Relaxed structures from a DFT study of a free-standing 1.18 nm thick (111) film of Al3Sc (Pm-3m); 5 atomic layers, with 3.5 N atoms/nm² adsorbed in an ordered layer on the top face

They can include metastable forms, forms that only their symmetry keeps from distorting, and reference structures, such as a clean host or a free molecule. Many lattices were held, and may come from another functional.

A film (15 Al, 1 N and 5 Sc atoms), relaxed in PBEsol:
21
Lattice="5.7793 0 0 2.8897 5.005 0 0 0 24.4" pbc="T T F"
Al 5.78 1.7 7.391
Al 4.357 4.165 7.39
Al 7.203 4.164 7.391
Sc 2.89 1.675 7.559
Al 4.356 2.523 9.839
Al 7.201 2.522 9.839
Al 5.778 4.986 9.838
Sc 5.778 0.007 9.91
Sc 5.776 3.345 12.227
Al 1.446 0.845 12.252
Al 4.326 0.845 12.251
Al 2.886 3.339 12.252
Al 5.773 1.705 14.622
Al 4.352 4.166 14.623
Al 7.193 4.166 14.623
Sc 2.883 1.677 14.728
Sc 5.771 0.01 16.884
Al 4.471 2.597 17.036
Al 7.07 2.596 17.033
Al 5.77 4.847 17.038
N 2.881 1.679 17.201

A film (15 Al, 1 N and 5 Sc atoms), relaxed in PBEsol:
21
Lattice="5.7793 0 0 2.8897 5.005 0 0 0 24.4" pbc="T T F"
Al 5.841 1.653 7.386
Al 4.417 4.127 7.385
Al 7.271 4.131 7.386
Sc 2.956 1.634 7.57
Al 1.5 2.476 9.837
Al 4.436 2.48 9.835
Al 5.854 4.937 9.836
Sc 2.966 4.967 9.918
Al 4.411 0.796 12.242
Sc 5.868 3.292 12.21
Al 1.527 0.791 12.267
Al 2.974 3.297 12.267
Sc 3.004 1.609 14.632
Al 5.877 1.636 14.604
Al 4.464 4.103 14.63
Al 7.306 4.112 14.605
Al 1.469 2.495 16.86
Sc 5.774 0.008 16.978
Al 4.414 2.57 17.293
Al 5.768 4.912 17.292
N 4.284 0.87 17.956

A film (15 Al, 1 N and 5 Sc atoms), relaxed in PBEsol:
21
Lattice="5.7793 0 0 2.8897 5.0051 0 0 0 24.4" pbc="T T F"
Al 5.777 1.692 7.359
Al 4.355 4.167 7.369
Al 7.209 4.173 7.358
Sc 2.89 1.675 7.532
Al 4.355 2.527 9.805
Al 7.195 2.526 9.801
Al 5.774 4.985 9.805
Sc 5.773 0.01 9.889
Al 1.448 0.84 12.215
Al 4.345 0.833 12.223
Al 2.89 3.337 12.215
Sc 5.781 3.34 12.188
Al 4.348 4.167 14.526
Sc 2.908 1.662 14.583
Al 5.786 1.686 14.612
Al 7.216 4.163 14.612
Al 7.225 2.508 16.862
Sc 3.021 4.935 16.966
Al 4.454 2.371 17.244
Al 5.958 4.976 17.245
N 4.51 4.075 17.916

A film (15 Al, 1 N and 5 Sc atoms), relaxed in r2SCAN:
21
Lattice="5.7793 0 0 2.8897 5.0051 0 0 0 24.4" pbc="T T F"
Al 5.806 1.646 7.382
Al 4.382 4.114 7.382
Al 7.232 4.115 7.382
Sc 2.917 1.624 7.53
Al 1.447 2.473 9.821
Al 4.388 2.473 9.816
Al 5.807 4.93 9.821
Sc 2.919 4.962 9.904
Al 1.459 0.782 12.243
Al 4.349 0.787 12.238
Al 2.908 3.281 12.238
Sc 5.796 3.286 12.21
Al 7.231 4.114 14.548
Sc 2.891 1.608 14.619
Al 5.791 1.633 14.643
Al 4.362 4.107 14.643
Al 4.368 2.461 16.896
Sc 8.556 4.879 17.013
Al 1.347 2.317 17.323
Al 5.622 4.921 17.323
N 7.063 4.017 17.978

A film (15 Al, 1 N and 5 Sc atoms), relaxed in r2SCAN:
21
Lattice="5.7793 0 0 2.8897 5.0051 0 0 0 24.4" pbc="T T F"
Al 5.767 1.695 7.339
Al 4.343 4.161 7.339
Al 7.185 4.158 7.337
Sc 2.874 1.669 7.509
Al 4.334 2.512 9.789
Al 7.177 2.517 9.786
Al 5.761 4.971 9.786
Sc 8.649 5.003 9.861
Al 1.432 0.836 12.191
Al 4.31 0.828 12.221
Al 2.864 3.333 12.221
Sc 5.751 3.33 12.164
Sc 2.834 1.646 14.605
Al 5.737 1.671 14.555
Al 4.307 4.147 14.555
Al 7.158 4.142 14.589
Al 4.39 2.544 16.82
Sc 0.078 0.054 16.955
Al 7.217 2.62 17.307
Al 5.869 4.954 17.307
N 1.578 0.92 17.937
